Relaxed structures: P-3m1 HfTe2(0001) on Pm-3m BaMoO3(100)

6 cells of HfTe2(0001) on 5 of BaMoO3(100), with [11-20] along [010]; the film is strained by +1.7% and −2.2% in the plane and +0.3% along its normal. The learned potential PET-MAD placed the film on the substrate, for up to three pairs of terminations. DFT then relaxed up to 6 Å on each side of the interface, with the rest of the substrate held and the rest of the film rigid, and the same atoms of each slab alone.

The interface (15 Ba, 12 Hf, 15 Mo, 45 O and 24 Te atoms), relaxed in r2SCAN+rVV10:
111
Lattice="4.0299 0 0 0 20.1497 0 0 0 38.4" pbc="T T F"
O 0.001 2.014 7.386
O 2.017 4.027 7.384
O 0.001 6.044 7.386
O 2.017 8.057 7.384
O 0.001 10.074 7.386
O 2.017 12.087 7.384
O 0.001 14.104 7.386
O 2.017 16.117 7.384
O 0.001 18.134 7.386
O 2.017 20.146 7.384
Mo 2.016 2.017 7.471
Mo 2.016 6.047 7.471
Mo 2.016 10.077 7.471
Mo 2.016 14.107 7.471
Mo 2.016 18.137 7.471
Ba 4.028 -0.001 9.34
Ba 4.028 4.029 9.34
Ba 4.028 8.059 9.34
Ba 4.028 12.088 9.34
Ba 4.028 16.118 9.34
O 2.017 2.012 9.404
O 2.017 6.042 9.404
O 2.017 10.072 9.404
O 2.017 14.102 9.404
O 2.017 18.132 9.404
O 2.018 -0.001 11.421
O 0.001 2.014 11.422
Mo 2.015 2.015 11.433
O 2.018 4.029 11.421
O 0.001 6.044 11.422
Mo 2.015 6.045 11.433
O 2.018 8.059 11.421
O 0.001 10.074 11.422
Mo 2.015 10.075 11.433
O 2.018 12.089 11.421
O 0.001 14.104 11.422
Mo 2.015 14.105 11.433
O 2.018 16.119 11.421
O 0.001 18.134 11.422
Mo 2.015 18.135 11.433
Ba 0.001 0 13.441
O 2.015 2.026 13.407
Ba 0.001 4.037 13.448
O 2.016 6.043 13.412
Ba 0 8.048 13.441
O 2.015 10.072 13.396
Ba 0 12.099 13.438
O 2.015 14.108 13.409
Ba 0.001 16.117 13.446
O 2.015 18.125 13.408
O 2.015 0 15.431
O 0.001 2.033 15.442
O 2.015 8.055 15.447
Mo 2.014 10.071 15.434
O 4.029 10.072 15.419
O 2.015 12.094 15.439
O 0.001 18.119 15.445
Mo 2.015 2.037 15.46
O 2.016 4.039 15.466
O 0.001 6.045 15.466
Mo 2.016 6.042 15.48
O 0.001 14.108 15.458
Mo 2.016 14.113 15.473
O 2.016 16.114 15.46
Mo 2.016 18.114 15.464
Ba 4.028 0.003 17.449
O 2.015 2.006 17.381
O 2.017 6.051 17.411
O 2.012 10.081 17.353
O 2.017 14.105 17.403
O 2.015 18.14 17.384
Ba 4.026 12.061 17.518
Ba 0.001 8.09 17.564
Ba 0.004 4.057 17.654
Ba 0.008 16.089 17.658
Te 2.047 9.948 20.645
Te 0.03 6.544 20.724
Te 0.03 13.364 20.731
Te 2.042 3.234 20.751
Te 2.042 16.695 20.779
Te 0.03 20.018 20.874
Hf 2.045 5.54 22.535
Hf 0.031 8.878 22.454
Hf 2.046 12.186 22.474
Hf 0.028 2.198 22.567
Hf 0.028 15.553 22.561
Hf 2.044 18.91 22.621
Te 2.046 7.824 24.215
Te 0.03 11.131 24.209
Te 2.043 1.093 24.282
Te 0.029 4.468 24.274
Te 2.043 14.453 24.255
Te 0.029 17.824 24.324
Te 0.031 0 27.523
Te 2.046 3.358 27.523
Te 0.031 6.717 27.523
Te 2.046 10.075 27.523
Te 0.031 13.433 27.523
Te 2.046 16.792 27.523
Hf 0.03 2.257 29.276
Hf 2.045 5.615 29.276
Hf 0.03 8.973 29.276
Hf 2.045 12.332 29.276
Hf 0.03 15.69 29.276
Hf 2.045 19.048 29.276
Te 2.045 1.168 31.034
Te 0.03 4.526 31.034
Te 2.045 7.885 31.034
Te 0.03 11.243 31.034
Te 2.045 14.601 31.034
Te 0.03 17.959 31.034

The strained slab of P-3m1 HfTe2(0001) alone (12 Hf and 24 Te atoms), relaxed in r2SCAN+rVV10:
36
Lattice="4.0299 0 0 0 20.1497 0 0 0 24" pbc="T T F"
Te 2.046 3.248 6.834
Te 0.032 6.604 6.834
Te 2.047 9.964 6.835
Te 0.031 13.322 6.834
Te 2.046 16.682 6.833
Te 0.031 20.039 6.834
Hf 0.03 2.15 8.593
Hf 2.049 5.508 8.593
Hf 0.036 8.866 8.593
Hf 2.046 12.224 8.593
Hf 0.033 15.584 8.592
Hf 2.048 18.942 8.593
Te 2.045 1.061 10.345
Te 0.031 4.417 10.345
Te 2.046 7.777 10.345
Te 0.031 11.133 10.345
Te 2.045 14.494 10.345
Te 0.031 17.852 10.344
Te 2.051 3.337 13.656
Te 0.036 6.696 13.656
Te 2.051 10.054 13.656
Te 0.036 13.412 13.656
Te 2.051 16.77 13.656
Te 0.036 20.129 13.656
Hf 0.035 2.236 15.41
Hf 2.05 5.594 15.41
Hf 0.035 8.952 15.41
Hf 2.05 12.31 15.41
Hf 0.035 15.669 15.41
Hf 2.05 19.027 15.41
Te 2.05 1.147 17.167
Te 0.035 4.505 17.167
Te 2.05 7.863 17.167
Te 0.035 11.222 17.167
Te 2.05 14.58 17.167
Te 0.035 17.938 17.167

The interface (15 Ba, 12 Hf, 15 Mo, 45 O and 24 Te atoms), relaxed in r2SCAN+rVV10:
111
Lattice="4.0299 0 0 0 20.1497 0 0 0 38.4" pbc="T T F"
O 2.015 2.011 7.586
O 2.015 6.041 7.586
O 2.015 10.071 7.586
O 2.015 14.101 7.586
O 2.015 18.131 7.586
Ba 0.002 4.027 7.668
Ba 0.002 8.057 7.668
Ba 0.002 12.087 7.668
Ba 0.002 16.117 7.668
Ba 0.002 20.147 7.668
O 0.001 2.013 9.579
Mo 2.015 2.013 9.596
O 2.018 4.027 9.578
O 0.001 6.043 9.579
Mo 2.015 6.042 9.596
O 2.018 8.057 9.578
O 0.001 10.073 9.579
Mo 2.015 10.072 9.596
O 2.018 12.087 9.578
O 0.001 14.103 9.579
Mo 2.015 14.102 9.596
O 2.018 16.117 9.578
O 0.001 18.133 9.579
Mo 2.015 18.132 9.596
O 2.018 20.147 9.578
O 2.017 2.016 11.631
Ba 4.027 4.026 11.634
O 2.017 6.046 11.631
Ba 4.027 8.056 11.634
O 2.017 10.076 11.631
Ba 4.027 12.086 11.634
O 2.017 14.106 11.631
Ba 4.027 16.116 11.634
O 2.017 18.136 11.631
Ba 4.027 20.146 11.634
O 2.017 -0.001 13.603
O 0 2.013 13.6
Mo 2.013 2.013 13.611
O 2.018 4.028 13.602
O 0.007 6.044 13.605
Mo 2.023 6.044 13.613
O 2.017 8.062 13.616
Mo 2.008 10.079 13.63
O 4.024 10.078 13.624
O 2.006 12.089 13.623
Mo 2.008 14.098 13.631
O 4.024 14.099 13.625
O 2.017 16.115 13.618
O 0.006 18.132 13.608
Mo 2.022 18.132 13.615
O 2.011 2.012 15.58
O 2.034 6.037 15.587
O 2 10.086 15.627
O 1.998 14.09 15.631
O 2.033 18.139 15.593
Ba 0.006 0.008 15.708
Ba 0.008 4.016 15.705
Ba 0.011 8.056 15.725
Ba 0.009 16.12 15.729
Ba 3.994 12.088 15.782
O 0.065 6.027 17.55
O 2.016 0.011 17.593
Mo 1.962 2.012 17.608
O 3.986 2.012 17.564
O 2.021 4.014 17.588
Mo 2.09 6.013 17.589
O 2.041 8.022 17.582
Mo 1.964 10.042 17.632
O 3.987 10.051 17.628
Mo 1.966 14.133 17.634
O 3.987 14.124 17.634
O 2.041 16.151 17.592
O 0.061 18.146 17.553
Mo 2.085 18.16 17.594
O 1.951 12.087 17.66
Te 1.233 2.033 20.397
Te 3.054 5.531 20.406
Te 3.092 18.685 20.417
Te 1.244 8.932 20.5
Te 1.226 15.253 20.54
Te 3.28 12.08 20.649
Hf 3.187 0.852 22.125
Hf 1.093 4.372 22.129
Hf 3.22 7.798 22.236
Hf 1.131 17.575 22.191
Hf 1.255 11.082 22.441
Hf 3.24 14.294 22.408
Te 3.132 3.198 23.807
Te 1.186 6.585 23.905
Te 1.166 19.961 23.856
Te 3.163 16.657 24.009
Te 3.256 9.901 24.13
Te 1.224 13.301 24.195
Te 1.196 2.128 27.276
Te 3.212 5.487 27.276
Te 1.196 8.845 27.276
Te 3.212 12.203 27.276
Te 1.196 15.562 27.276
Te 3.212 18.92 27.276
Hf 3.211 1.027 29.03
Hf 1.196 4.385 29.03
Hf 3.211 7.743 29.03
Hf 1.196 11.102 29.03
Hf 3.211 14.46 29.03
Hf 1.196 17.818 29.03
Te 3.211 3.296 30.787
Te 1.196 6.654 30.787
Te 3.211 10.013 30.787
Te 1.196 13.371 30.787
Te 3.211 16.729 30.787
Te 1.196 20.088 30.787
